Relaxed structures: ZrS2 on Mo0.25W0.75S2

In the stack, the two sheets are strained by up to about 3% to share a cell.

The stack (Mo4S58W12Zr13), relaxed in r2SCAN+rVV10:
87
Lattice="12.983 0 0 -6.4915 11.2436 0 0 0 23.3282" pbc="T T F"
S 0 1.88 7.026
S 3.246 1.875 7.027
S 6.493 1.881 7.024
S 9.738 1.874 7.028
S -1.619 4.68 7.023
S 1.617 4.68 7.023
S 4.874 4.681 7.025
S 8.108 4.682 7.024
S -3.248 7.502 7.021
S 0 7.495 7.022
S 3.247 7.501 7.023
S 6.491 7.496 7.027
S -4.864 10.305 7.024
S -1.628 10.305 7.02
S 1.63 10.304 7.022
S 4.864 10.303 7.025
Mo 0 0.001 8.564
Mo 6.495 0 8.557
W -1.617 2.815 8.565
W 1.616 2.814 8.565
W 4.877 2.815 8.564
W 8.108 2.816 8.564
Mo -3.248 5.623 8.559
W -0.002 5.612 8.559
Mo 3.245 5.62 8.561
W 6.491 5.614 8.564
W -4.863 8.439 8.561
W -1.63 8.438 8.555
W 1.63 8.434 8.558
W 4.861 8.436 8.564
W -3.244 11.237 8.561
W 3.247 11.234 8.564
S -0.001 1.879 10.105
S 3.25 1.874 10.1
S 6.496 1.875 10.101
S 9.737 1.873 10.102
S -1.626 4.686 10.098
S 1.615 4.682 10.101
S 4.871 4.682 10.105
S 8.11 4.687 10.103
S -3.246 7.505 10.093
S -0.003 7.494 10.083
S 3.243 7.493 10.099
S 6.492 7.498 10.1
S -4.861 10.309 10.1
S -1.619 10.306 10.09
S 1.628 10.298 10.096
S 4.867 10.302 10.105
S 11.297 0.747 13.404
S 1.805 1.61 13.406
S 5.3 2.48 13.407
S 8.799 3.339 13.407
S -0.682 4.205 13.41
S 2.81 5.071 13.408
S 6.303 5.934 13.406
S -3.186 6.796 13.416
S 0.311 7.666 13.42
S 3.807 8.536 13.408
S 7.3 9.392 13.408
S -2.192 10.259 13.417
S 1.305 11.131 13.413
Zr 0.309 0.169 14.885
Zr 3.806 1.036 14.886
Zr 7.301 1.902 14.887
Zr 10.797 2.764 14.885
Zr 1.31 3.627 14.885
Zr 4.804 4.495 14.886
Zr 8.298 5.359 14.885
Zr -1.189 6.223 14.889
Zr 2.308 7.087 14.886
Zr 5.801 7.954 14.884
Zr -3.686 8.82 14.888
Zr -0.189 9.685 14.89
Zr 3.306 10.549 14.884
S 5.801 0.459 16.363
S 9.299 1.325 16.363
S -0.189 2.186 16.363
S 3.307 3.053 16.364
S 6.801 3.919 16.365
S -2.686 4.78 16.365
S 0.81 5.646 16.364
S 4.305 6.513 16.364
S 7.798 7.377 16.363
S -1.686 8.243 16.365
S 1.811 9.107 16.363
S 5.301 9.973 16.363
S -4.186 10.839 16.364
